Relaxed structures from a DFT study of N on C's site at the single Shockley stacking fault (3,1) on (0001) in SiC (P63mc); 4H polytype

They can include metastable forms, forms that only their symmetry keeps from distorting, and reference structures, such as a clean host or a free molecule. Many lattices were held, and may come from another functional. Learned potentials proposed many of the starting structures, and made any amorphous part.

A periodic cell with the fault and a point defect at one site (143 C, 1 N and 144 Si atoms, charge +1), relaxed in r2SCAN:
288
Lattice="9.2277 -5.3276 0 0 10.6552 0 -1.538 -0.8879 30.2142" pbc="T T T"
Si 4.614 -2.664 0
Si 7.69 -2.664 0
Si 0 0 -0.001
Si 3.076 0 0
Si 6.152 0 0
Si 1.538 2.664 0
Si 4.614 2.664 0
Si 7.69 2.664 0
Si 0 5.328 0
Si 3.076 5.328 0
Si 6.152 5.328 0
Si 1.538 7.991 0
C 4.614 -2.664 1.897
C 7.69 -2.664 1.897
C 0 0 1.897
C 3.076 0 1.897
C 6.152 0 1.898
C 1.538 2.664 1.897
C 4.614 2.664 1.897
C 7.69 2.664 1.897
C 0 5.328 1.897
C 3.076 5.328 1.898
C 6.152 5.328 1.897
C 1.538 7.992 1.897
Si 7.69 -4.439 2.515
Si 3.076 -1.776 2.516
Si 6.152 -1.776 2.516
Si 1.538 0.888 2.515
Si 4.614 0.888 2.516
Si 7.69 0.888 2.516
Si 0 3.552 2.516
Si 3.076 3.551 2.516
Si 6.152 3.552 2.516
Si 1.538 6.216 2.516
Si 4.615 6.216 2.516
Si 0 8.88 2.515
C 7.69 -4.44 4.409
C 3.076 -1.776 4.409
C 6.152 -1.777 4.41
C 1.537 0.887 4.41
C 4.613 0.888 4.41
C 7.69 0.888 4.41
C 0 3.551 4.409
C 3.075 3.551 4.41
C 6.152 3.552 4.409
C 1.537 6.216 4.41
C 4.615 6.215 4.41
C 0 8.88 4.41
Si 6.153 -3.553 5.034
Si 1.538 -0.888 5.033
Si 4.614 -0.888 5.033
Si 7.69 -0.888 5.033
Si 0 1.776 5.033
Si 3.074 1.775 5.034
Si 6.151 1.775 5.033
Si 1.538 4.44 5.032
Si 4.613 4.439 5.033
Si 7.689 4.439 5.033
Si 0 7.105 5.034
Si 3.076 7.103 5.033
C 6.154 -3.554 6.938
C 1.537 -0.889 6.936
C 4.614 -0.889 6.932
C 7.689 -0.888 6.932
C -0.001 1.775 6.936
C 3.072 1.773 6.938
C 6.15 1.775 6.932
C 1.537 4.44 6.932
C 4.612 4.438 6.932
C 7.689 4.439 6.936
C -0.001 7.106 6.938
C 3.076 7.103 6.932
Si 7.692 -4.442 7.549
Si 3.078 -1.778 7.547
Si 6.152 -1.776 7.549
Si 1.534 0.886 7.549
Si 4.613 0.886 7.549
Si 7.688 0.888 7.549
Si 6.148 3.55 7.547
Si -0.001 3.554 7.547
Si 3.074 3.552 7.549
Si 1.538 6.216 7.549
Si 4.613 6.213 7.549
Si -0.001 8.882 7.549
C 3.077 -1.777 9.441
C 6.153 -1.777 9.443
C 4.611 0.886 9.443
C 7.688 0.89 9.443
C 6.149 3.55 9.441
C -0.001 3.554 9.441
C 3.073 3.55 9.443
C 1.537 6.217 9.443
C 4.615 6.214 9.443
C 7.695 -4.444 9.462
C 1.531 0.884 9.462
C -0.001 8.885 9.462
Si -0.001 -0.001 10.044
Si 4.616 -2.666 10.068
Si 7.691 -2.657 10.066
Si 3.08 -0.006 10.066
Si 6.151 -0.001 10.067
Si 1.535 2.67 10.066
Si 4.61 2.662 10.068
Si 7.682 2.662 10.066
Si -0.001 5.33 10.068
Si 3.075 5.327 10.067
Si 6.146 5.322 10.066
Si 1.544 7.99 10.066
C 4.615 -2.665 11.964
C 7.703 -2.677 11.962
N -0.001 -0.001 11.962
C 3.058 -0.006 11.962
C 6.151 -0.001 11.963
C 1.524 2.651 11.962
C 4.611 2.662 11.964
C 7.693 2.681 11.962
C -0.001 5.329 11.964
C 3.075 5.327 11.963
C 6.169 5.322 11.962
C 1.533 8.009 11.962
Si 7.669 -4.429 12.595
Si 3.081 -1.779 12.597
Si 6.152 -1.778 12.593
Si 1.557 0.899 12.595
Si 4.612 0.888 12.593
Si 7.69 0.889 12.593
Si 3.075 3.55 12.593
Si 6.145 3.548 12.597
Si -0.001 3.558 12.597
Si 1.536 6.216 12.593
Si 4.615 6.216 12.593
Si -0.001 8.856 12.595
C 7.702 -4.447 14.46
C 3.078 -1.777 14.476
C 6.155 -1.777 14.474
C 1.525 0.88 14.46
C 4.611 0.886 14.474
C 7.689 0.891 14.474
C 0 3.554 14.476
C 3.073 3.551 14.474
C 6.15 3.551 14.476
C 1.539 6.219 14.474
C 4.616 6.213 14.474
C 0 8.894 14.46
Si 6.151 -3.551 15.102
Si 1.543 -0.891 15.108
Si 4.616 -0.889 15.108
Si 7.69 -0.886 15.108
Si 0 1.782 15.108
Si 3.076 1.776 15.102
Si 6.15 1.774 15.108
Si 1.538 4.442 15.108
Si 4.612 4.438 15.108
Si 7.684 4.437 15.108
Si 0 7.103 15.102
Si 3.078 7.102 15.108
C 6.156 -3.554 16.983
C 1.537 -0.888 16.985
C 4.614 -0.889 16.988
C 7.69 -0.887 16.988
C 0 1.775 16.985
C 3.071 1.773 16.983
C 6.15 1.775 16.988
C 1.537 4.441 16.988
C 4.613 4.439 16.988
C 7.69 4.44 16.985
C 0 7.108 16.983
C 3.077 7.103 16.988
Si 4.615 -2.665 17.623
Si 7.69 -2.663 17.624
Si 0 0 17.624
Si 3.076 -0.001 17.624
Si 6.151 0 17.625
Si 1.537 2.665 17.624
Si 4.612 2.662 17.623
Si 7.688 2.664 17.624
Si 0 5.329 17.623
Si 3.076 5.327 17.625
Si 6.151 5.326 17.624
Si 1.539 7.991 17.624
C 4.614 -2.665 19.51
C 7.689 -2.664 19.51
C -0.001 0 19.51
C 3.075 -0.001 19.51
C 6.151 0 19.511
C 1.537 2.663 19.51
C 4.612 2.662 19.51
C 7.689 2.664 19.51
C -0.001 5.329 19.51
C 3.075 5.327 19.512
C 6.151 5.327 19.51
C 1.537 7.991 19.51
Si 6.152 -3.553 20.146
Si 1.537 -0.888 20.146
Si 4.613 -0.889 20.145
Si 7.689 -0.888 20.145
Si -0.001 1.775 20.146
Si 3.074 1.775 20.146
Si 6.15 1.775 20.145
Si 1.537 4.44 20.145
Si 4.613 4.439 20.145
Si 7.689 4.439 20.146
Si -0.001 7.104 20.146
Si 3.076 7.103 20.145
C 6.151 -3.552 22.034
C 1.537 -0.888 22.034
C 4.613 -0.889 22.034
C 7.689 -0.888 22.034
C -0.001 1.775 22.034
C 3.075 1.775 22.034
C 6.151 1.776 22.034
C 1.537 4.439 22.034
C 4.613 4.439 22.034
C 7.689 4.439 22.034
C -0.001 7.103 22.034
C 3.075 7.103 22.034
Si 4.613 -2.664 22.662
Si 7.689 -2.664 22.662
Si -0.001 0 22.663
Si 3.075 -0.001 22.662
Si 6.151 -0.001 22.662
Si 1.537 2.663 22.662
Si 4.613 2.663 22.662
Si 7.689 2.663 22.662
Si -0.001 5.327 22.662
Si 3.075 5.327 22.662
Si 6.151 5.327 22.662
Si 1.537 7.991 22.662
C 4.613 -2.664 24.547
C 7.689 -2.664 24.547
C -0.001 -0.001 24.548
C 3.075 -0.001 24.547
C 6.151 -0.001 24.547
C 1.537 2.663 24.547
C 4.613 2.663 24.547
C 7.689 2.663 24.547
C -0.001 5.327 24.547
C 3.075 5.327 24.547
C 6.151 5.327 24.547
C 1.537 7.991 24.547
Si 7.689 -4.44 25.18
Si 3.075 -1.776 25.18
Si 6.151 -1.776 25.18
Si 1.537 0.888 25.179
Si 4.613 0.887 25.18
Si 7.689 0.887 25.18
Si -0.001 3.551 25.18
Si 3.075 3.551 25.18
Si 6.151 3.551 25.18
Si 1.537 6.215 25.18
Si 4.613 6.215 25.18
Si -0.001 8.879 25.18
C 7.689 -4.44 27.073
C 3.076 -1.776 27.073
C 6.151 -1.776 27.073
C 1.538 0.888 27.073
C 4.614 0.888 27.073
C 7.689 0.887 27.073
C 0 3.551 27.073
C 3.076 3.551 27.073
C 6.151 3.551 27.073
C 1.538 6.215 27.073
C 4.613 6.215 27.073
C 0 8.879 27.073
Si 4.614 -2.664 27.696
Si 7.69 -2.664 27.696
Si 0 0 27.696
Si 3.076 0 27.696
Si 6.152 0 27.697
Si 1.538 2.663 27.696
Si 4.614 2.663 27.696
Si 7.689 2.663 27.696
Si 0 5.327 27.696
Si 3.076 5.327 27.696
Si 6.151 5.327 27.696
Si 1.538 7.991 27.696
C 4.614 -2.664 29.586
C 7.69 -2.664 29.586
C 0 0 29.586
C 3.076 0 29.586
C 6.152 0 29.586
C 1.538 2.664 29.586
C 4.614 2.664 29.586
C 7.69 2.664 29.586
C 0 5.328 29.586
C 3.076 5.328 29.586
C 6.152 5.328 29.586
C 1.538 7.991 29.586

A periodic cell with the fault and a point defect at one site (143 C, 1 N and 144 Si atoms, charge +1), relaxed in r2SCAN:
288
Lattice="9.2277 -5.3276 0 0 10.6552 0 -1.538 -0.8879 30.2142" pbc="T T T"
Si 4.615 -2.66 0.004
Si 7.687 -2.66 0.005
Si 3.095 -0.01 0.009
Si 6.151 -0.001 0.004
Si 1.539 2.686 0.008
Si 4.619 2.667 0.005
Si 7.69 2.668 0.004
Si 0.004 5.328 0.004
Si 3.075 5.328 0.005
Si 6.155 5.327 0.004
Si 9.21 5.318 0.008
Si 1.539 7.988 0.005
C 4.612 -2.661 1.891
C 7.688 -2.662 1.891
C 0.012 0.007 1.878
C 3.066 0.007 1.878
C 6.15 0.002 1.891
C 1.539 2.652 1.878
C 4.617 2.666 1.891
C 7.693 2.667 1.891
C 0.001 5.326 1.891
C 3.076 5.326 1.892
C 6.155 5.33 1.891
C 1.539 7.99 1.891
Si 7.689 -4.434 2.52
Si 3.074 -1.779 2.521
Si 6.15 -1.773 2.523
Si 1.539 0.889 2.531
Si 4.617 0.893 2.52
Si 7.69 0.889 2.521
Si -0.004 3.552 2.52
Si 3.081 3.552 2.52
Si 6.155 3.554 2.523
Si 1.539 6.214 2.523
Si 4.615 6.216 2.521
Si 0.004 8.876 2.521
C 7.692 -4.44 4.399
C 3.076 -1.773 4.399
C 6.152 -1.776 4.402
C 1.538 0.888 4.402
C 4.611 0.887 4.399
C 7.69 0.888 4.401
C 0.002 3.551 4.399
C 3.074 3.551 4.399
C 6.152 3.552 4.402
C 1.538 6.216 4.402
C 4.614 6.216 4.401
C 0.001 8.883 4.399
Si 6.152 -3.552 5.038
Si 1.538 -0.888 5.04
Si 4.614 -0.888 5.039
Si 7.69 -0.888 5.038
Si -0.001 1.777 5.04
Si 3.077 1.777 5.04
Si 6.152 1.776 5.038
Si 1.538 4.441 5.039
Si 4.613 4.44 5.038
Si 7.689 4.44 5.039
Si 0 7.104 5.038
Si 3.076 7.104 5.038
C 6.152 -3.552 6.925
C 1.537 -0.888 6.926
C 4.613 -0.888 6.926
C 7.69 -0.888 6.925
C 0 1.776 6.926
C 3.075 1.776 6.926
C 6.15 1.775 6.925
C 1.537 4.44 6.926
C 4.612 4.439 6.925
C 7.689 4.44 6.926
C -0.001 7.104 6.925
C 3.075 7.104 6.925
Si 7.689 -4.44 7.556
Si 3.076 -1.776 7.556
Si 6.152 -1.776 7.555
Si 1.537 0.888 7.556
Si 4.613 0.888 7.556
Si 7.689 0.888 7.555
Si 0 3.552 7.556
Si 3.075 3.552 7.556
Si 6.151 3.551 7.555
Si 1.537 6.216 7.555
Si 4.613 6.215 7.555
Si -0.001 8.879 7.556
C 7.689 -4.44 9.439
C 3.075 -1.776 9.439
C 6.151 -1.776 9.438
C 1.537 0.888 9.439
C 4.613 0.888 9.439
C 7.689 0.888 9.438
C -0.001 3.551 9.439
C 3.075 3.551 9.439
C 6.151 3.551 9.438
C 1.537 6.215 9.438
C 4.613 6.215 9.438
C -0.001 8.879 9.439
Si 4.613 -2.664 10.073
Si 7.689 -2.664 10.073
Si -0.001 0 10.073
Si 3.075 0 10.073
Si 6.151 0 10.073
Si 1.537 2.664 10.073
Si 4.613 2.664 10.073
Si 7.689 2.664 10.073
Si -0.001 5.328 10.073
Si 3.075 5.328 10.073
Si 6.151 5.327 10.073
Si 1.537 7.991 10.073
C 4.614 -2.664 11.964
C 7.69 -2.664 11.964
C 0 0 11.965
C 3.076 0 11.964
C 6.152 0 11.964
C 1.538 2.664 11.965
C 4.614 2.664 11.964
C 7.69 2.664 11.964
C 0 5.328 11.964
C 3.076 5.328 11.964
C 6.152 5.327 11.964
C 1.538 7.991 11.964
Si 7.69 -4.44 12.59
Si 3.076 -1.776 12.59
Si 6.152 -1.776 12.59
Si 1.538 0.888 12.59
Si 4.614 0.888 12.59
Si 7.69 0.888 12.59
Si 0 3.552 12.59
Si 3.076 3.552 12.59
Si 6.152 3.552 12.59
Si 1.538 6.215 12.59
Si 4.614 6.215 12.59
Si 0 8.879 12.59
C 7.691 -4.439 14.478
C 3.077 -1.776 14.478
C 6.153 -1.776 14.478
C 1.539 0.888 14.478
C 4.615 0.888 14.478
C 7.691 0.888 14.478
C 0.001 3.552 14.478
C 3.077 3.552 14.478
C 6.153 3.552 14.478
C 1.539 6.216 14.478
C 4.615 6.216 14.478
C 0.001 8.88 14.478
Si 6.153 -3.551 15.103
Si 1.539 -0.888 15.103
Si 4.615 -0.888 15.103
Si 7.69 -0.888 15.103
Si 0.001 1.776 15.103
Si 3.077 1.776 15.103
Si 6.153 1.776 15.103
Si 1.539 4.44 15.103
Si 4.615 4.44 15.103
Si 7.691 4.44 15.103
Si 0.001 7.104 15.103
Si 3.077 7.104 15.103
C 6.153 -3.551 16.993
C 1.539 -0.888 16.993
C 4.615 -0.887 16.993
C 7.691 -0.887 16.993
C 0.001 1.776 16.993
C 3.077 1.776 16.993
C 6.153 1.776 16.993
C 1.539 4.44 16.993
C 4.615 4.44 16.993
C 7.691 4.44 16.993
C 0.001 7.104 16.993
C 3.077 7.104 16.993
Si 4.615 -2.663 17.62
Si 7.691 -2.663 17.62
Si 0.001 0 17.62
Si 3.077 0 17.62
Si 6.153 0 17.62
Si 1.539 2.664 17.62
Si 4.615 2.664 17.62
Si 7.691 2.664 17.62
Si 0.001 5.328 17.62
Si 3.077 5.328 17.621
Si 6.153 5.328 17.62
Si 1.539 7.992 17.62
C 4.615 -2.663 19.517
C 7.691 -2.663 19.517
C 0.001 0.001 19.517
C 3.077 0 19.517
C 6.153 0.001 19.517
C 1.539 2.664 19.517
C 4.615 2.664 19.517
C 7.691 2.664 19.517
C 0.001 5.328 19.517
C 3.077 5.328 19.517
C 6.153 5.328 19.517
C 1.539 7.992 19.517
Si 6.153 -3.551 20.141
Si 1.539 -0.887 20.141
Si 4.615 -0.887 20.141
Si 7.691 -0.888 20.141
Si 0.001 1.776 20.14
Si 3.077 1.776 20.141
Si 6.153 1.776 20.141
Si 1.539 4.44 20.141
Si 4.615 4.44 20.141
Si 7.691 4.44 20.141
Si 0.001 7.104 20.141
Si 3.077 7.104 20.141
C 6.152 -3.551 22.039
C 1.538 -0.887 22.04
C 4.614 -0.887 22.04
C 7.69 -0.888 22.04
C 0 1.776 22.04
C 3.076 1.776 22.039
C 6.153 1.776 22.04
C 1.539 4.439 22.04
C 4.615 4.44 22.04
C 7.69 4.44 22.04
C 0.001 7.104 22.039
C 3.076 7.104 22.04
Si 4.614 -2.663 22.656
Si 7.69 -2.664 22.657
Si 0.001 0 22.655
Si 3.076 0.001 22.657
Si 6.152 0 22.657
Si 1.539 2.663 22.657
Si 4.615 2.664 22.656
Si 7.691 2.664 22.657
Si 0.001 5.328 22.656
Si 3.076 5.328 22.657
Si 6.153 5.329 22.657
Si 1.538 7.992 22.657
C 4.614 -2.663 24.55
C 7.69 -2.665 24.554
C 0 0 24.553
C 3.075 0.001 24.554
C 6.152 0 24.551
C 1.538 2.663 24.554
C 4.614 2.664 24.55
C 7.692 2.665 24.554
C 0.001 5.328 24.55
C 3.076 5.328 24.551
C 6.154 5.329 24.554
C 1.537 7.993 24.554
Si 7.692 -4.44 25.173
Si 3.078 -1.776 25.174
Si 6.152 -1.775 25.174
Si 1.537 0.888 25.173
Si 4.615 0.889 25.174
Si 7.691 0.888 25.174
Si 0.001 3.554 25.174
Si 3.077 3.553 25.174
Si 6.151 3.552 25.174
Si 1.538 6.216 25.174
Si 4.614 6.216 25.174
Si 0.001 8.882 25.173
C 7.696 -4.442 27.09
C 3.078 -1.776 27.073
C 6.154 -1.776 27.074
C 1.533 0.886 27.09
C 4.613 0.888 27.074
C 7.691 0.89 27.074
C 0.001 3.554 27.073
C 3.075 3.551 27.074
C 6.151 3.552 27.073
C 1.538 6.218 27.074
C 4.616 6.216 27.074
C 0.001 8.886 27.09
Si 4.616 -2.664 27.692
Si 7.692 -2.657 27.689
Si 0.001 0.001 27.664
Si 3.081 -0.003 27.689
Si 6.153 0.001 27.692
Si 1.537 2.67 27.689
Si 4.613 2.664 27.692
Si 7.685 2.663 27.689
Si 0.001 5.33 27.692
Si 3.077 5.328 27.691
Si 6.148 5.325 27.689
Si 1.544 7.99 27.689
C 4.615 -2.662 29.582
C 7.697 -2.681 29.579
N 0.001 0.001 29.581
C 3.058 0.005 29.58
C 6.153 0.001 29.582
C 1.533 2.647 29.58
C 4.615 2.665 29.582
C 7.703 2.679 29.579
C 0.001 5.328 29.582
C 3.077 5.329 29.582
C 6.171 5.332 29.579
C 1.527 8.007 29.579

A periodic cell with the fault and a point defect at one site (143 C, 1 N and 144 Si atoms, charge +1), relaxed in r2SCAN:
288
Lattice="9.2277 -5.3276 0 0 10.6552 0 -1.538 -0.8879 30.2142" pbc="T T T"
Si 4.618 -2.664 -0.003
Si 4.612 2.664 -0.002
Si 0.001 5.332 -0.003
C 4.616 -2.664 1.893
C 7.704 -2.676 1.891
N 0 0.001 1.893
C 3.058 -0.005 1.891
C 6.152 0.001 1.892
C 1.525 2.652 1.892
C 4.613 2.664 1.893
C 7.695 2.682 1.891
C 0.001 5.33 1.893
C 3.077 5.328 1.892
C 6.17 5.323 1.892
C 1.535 8.01 1.891
Si 7.67 -4.427 2.525
Si 3.082 -1.778 2.525
Si 6.153 -1.777 2.522
Si 1.559 0.9 2.525
Si 4.613 0.889 2.521
Si 7.692 0.89 2.522
Si 6.147 3.549 2.525
Si 0.001 3.559 2.525
Si 3.076 3.551 2.522
Si 1.537 6.217 2.522
Si 4.616 6.217 2.522
Si 0.001 8.856 2.524
C 7.702 -4.447 4.389
C 3.078 -1.777 4.404
C 6.155 -1.777 4.402
C 1.525 0.88 4.388
C 4.611 0.886 4.402
C 7.689 0.891 4.402
C 0 3.554 4.404
C 3.073 3.551 4.402
C 6.15 3.551 4.404
C 1.539 6.219 4.402
C 4.616 6.214 4.402
C 0 8.894 4.389
Si 6.151 -3.551 5.035
Si 1.543 -0.891 5.041
Si 4.616 -0.889 5.041
Si 7.69 -0.886 5.041
Si 0 1.782 5.041
Si 3.076 1.776 5.035
Si 6.149 1.775 5.041
Si 1.538 4.442 5.041
Si 4.611 4.438 5.041
Si 7.684 4.437 5.041
Si 0 7.102 5.035
Si 3.078 7.102 5.041
C 6.155 -3.555 6.922
C 1.537 -0.888 6.924
C 4.614 -0.89 6.926
C 7.689 -0.887 6.926
C -0.001 1.775 6.924
C 3.071 1.773 6.922
C 6.149 1.775 6.927
C 1.536 4.44 6.927
C 4.612 4.438 6.926
C 7.689 4.439 6.924
C -0.001 7.108 6.921
C 3.076 7.103 6.926
Si 7.69 -4.441 7.557
Si 3.076 -1.777 7.557
Si 6.152 -1.777 7.556
Si 1.536 0.887 7.557
Si 4.612 0.886 7.556
Si 7.688 0.889 7.556
Si -0.001 3.553 7.557
Si 3.073 3.551 7.556
Si 6.149 3.551 7.557
Si 1.537 6.217 7.556
Si 4.614 6.214 7.556
Si -0.001 8.88 7.557
C 7.689 -4.441 9.438
C 3.074 -1.776 9.438
C 6.151 -1.777 9.437
C 1.537 0.887 9.438
C 4.612 0.887 9.437
C 7.689 0.888 9.437
C -0.001 3.551 9.438
C 3.075 3.55 9.437
C 6.151 3.551 9.438
C 1.536 6.215 9.437
C 4.614 6.215 9.437
C -0.001 8.879 9.438
Si 4.613 -2.664 10.074
Si 7.689 -2.664 10.074
Si -0.001 -0.001 10.074
Si 3.075 -0.001 10.074
Si 6.151 0 10.072
Si 1.537 2.663 10.074
Si 4.613 2.663 10.073
Si 7.689 2.663 10.074
Si -0.001 5.327 10.074
Si 3.075 5.327 10.072
Si 6.151 5.327 10.074
Si 1.537 7.99 10.074
C 4.613 -2.664 11.963
C 7.689 -2.665 11.963
C -0.001 -0.001 11.963
C 3.075 0 11.964
C 6.151 -0.001 11.962
C 1.537 2.663 11.963
C 4.613 2.663 11.963
C 7.689 2.663 11.963
C -0.001 5.327 11.964
C 3.075 5.327 11.963
C 6.151 5.327 11.963
C 1.537 7.991 11.964
Si 7.689 -4.44 12.591
Si 3.075 -1.776 12.591
Si 6.151 -1.776 12.591
Si 1.537 0.887 12.591
Si 4.613 0.887 12.591
Si 7.689 0.887 12.591
Si 0 3.551 12.591
Si 3.075 3.551 12.591
Si 6.151 3.551 12.591
Si 1.538 6.215 12.591
Si 4.613 6.215 12.591
Si -0.001 8.879 12.591
C 7.69 -4.44 14.477
C 3.076 -1.776 14.477
C 6.152 -1.776 14.477
C 1.538 0.888 14.477
C 4.614 0.888 14.477
C 7.69 0.888 14.477
C 0 3.551 14.477
C 3.076 3.552 14.477
C 6.152 3.552 14.477
C 1.538 6.215 14.477
C 4.614 6.215 14.477
C 0 8.879 14.477
Si 6.152 -3.552 15.104
Si 1.538 -0.888 15.104
Si 4.614 -0.888 15.104
Si 7.69 -0.888 15.104
Si 0 1.776 15.104
Si 3.076 1.776 15.104
Si 6.152 1.776 15.104
Si 1.538 4.439 15.104
Si 4.614 4.439 15.104
Si 7.69 4.439 15.104
Si 0 7.103 15.104
Si 3.076 7.103 15.104
C 6.153 -3.551 16.992
C 1.539 -0.888 16.992
C 4.614 -0.887 16.992
C 7.691 -0.888 16.992
C 0.001 1.776 16.992
C 3.077 1.776 16.992
C 6.153 1.776 16.992
C 1.539 4.44 16.992
C 4.615 4.44 16.992
C 7.691 4.44 16.992
C 0.001 7.104 16.992
C 3.077 7.104 16.992
Si 4.615 -2.663 17.621
Si 7.691 -2.663 17.621
Si 0.001 0 17.621
Si 3.077 0 17.621
Si 6.153 0 17.621
Si 1.539 2.664 17.621
Si 4.615 2.664 17.621
Si 7.691 2.664 17.621
Si 0.001 5.328 17.621
Si 3.077 5.328 17.622
Si 6.152 5.328 17.621
Si 1.539 7.992 17.621
C 4.615 -2.663 19.516
C 7.691 -2.663 19.516
C 0.001 0.001 19.516
C 3.077 0.001 19.516
C 6.153 0.001 19.516
C 1.539 2.665 19.516
C 4.615 2.665 19.516
C 7.691 2.665 19.516
C 0.001 5.328 19.516
C 3.077 5.329 19.516
C 6.153 5.329 19.516
C 1.539 7.992 19.516
Si 6.153 -3.551 20.142
Si 1.539 -0.887 20.142
Si 4.615 -0.887 20.143
Si 7.691 -0.887 20.142
Si 0.001 1.777 20.142
Si 3.077 1.777 20.142
Si 6.153 1.777 20.142
Si 1.539 4.441 20.143
Si 4.615 4.441 20.142
Si 7.691 4.441 20.142
Si 0.001 7.104 20.142
Si 3.077 7.104 20.142
C 6.152 -3.551 22.039
C 1.538 -0.887 22.039
C 4.615 -0.887 22.04
C 7.69 -0.887 22.039
C 0.001 1.777 22.039
C 3.076 1.777 22.039
C 6.153 1.777 22.039
C 1.539 4.441 22.04
C 4.614 4.441 22.039
C 7.69 4.441 22.039
C 0.001 7.105 22.039
C 3.077 7.105 22.039
Si 4.615 -2.663 22.659
Si 7.69 -2.663 22.658
Si 0 0.001 22.658
Si 3.076 0.001 22.658
Si 6.153 0.001 22.658
Si 1.538 2.664 22.659
Si 4.615 2.665 22.658
Si 7.69 2.665 22.658
Si 0 5.329 22.658
Si 3.077 5.329 22.658
Si 6.152 5.329 22.658
Si 1.539 7.993 22.658
C 4.615 -2.663 24.552
C 7.69 -2.663 24.551
C 0 0.001 24.552
C 3.076 0.001 24.552
C 6.153 0.002 24.552
C 1.538 2.664 24.552
C 4.614 2.665 24.551
C 7.69 2.666 24.552
C 0 5.329 24.552
C 3.077 5.329 24.552
C 6.153 5.329 24.552
C 1.539 7.993 24.551
Si 7.69 -4.438 25.175
Si 3.077 -1.775 25.175
Si 6.153 -1.774 25.175
Si 1.537 0.888 25.177
Si 4.614 0.889 25.175
Si 7.69 0.891 25.177
Si 0 3.553 25.175
Si 3.076 3.553 25.175
Si 6.152 3.553 25.175
Si 1.539 6.217 25.175
Si 4.616 6.216 25.177
Si 0.001 8.881 25.175
C 7.69 -4.438 27.078
C 3.078 -1.775 27.075
C 6.153 -1.773 27.075
C 1.536 0.888 27.081
C 4.613 0.889 27.075
C 7.691 0.893 27.081
C 0 3.554 27.075
C 3.076 3.552 27.075
C 6.153 3.553 27.078
C 1.54 6.217 27.075
C 4.618 6.215 27.081
C 0.001 8.881 27.079
Si 4.616 -2.662 27.692
Si 7.691 -2.659 27.69
Si -0.002 0 27.692
Si 3.077 0 27.692
Si 6.151 0.002 27.692
Si 1.537 2.666 27.692
Si 4.612 2.664 27.69
Si 7.691 2.669 27.692
Si 0.002 5.33 27.692
Si 3.077 5.328 27.692
Si 6.156 5.327 27.692
Si 1.542 7.992 27.69
C 4.617 -2.663 29.586
C 7.691 -2.66 29.584
C -0.005 -0.002 29.605
C 3.075 0 29.586
C 6.153 0.004 29.586
C 1.537 2.664 29.586
C 4.613 2.664 29.585
C 7.691 2.672 29.605
C 0.002 5.331 29.586
C 3.079 5.327 29.586
C 6.159 5.325 29.605
C 1.541 7.991 29.585
Si 6.155 -3.544 30.21
Si -1.537 -0.887 30.187
Si 1.544 -0.892 30.209
Si 4.615 -0.887 30.211
Si -0.001 1.783 30.21
Si 6.146 1.776 30.21
Si 1.539 4.441 30.211
Si 4.61 4.436 30.21
Si 0.008 7.103 30.21
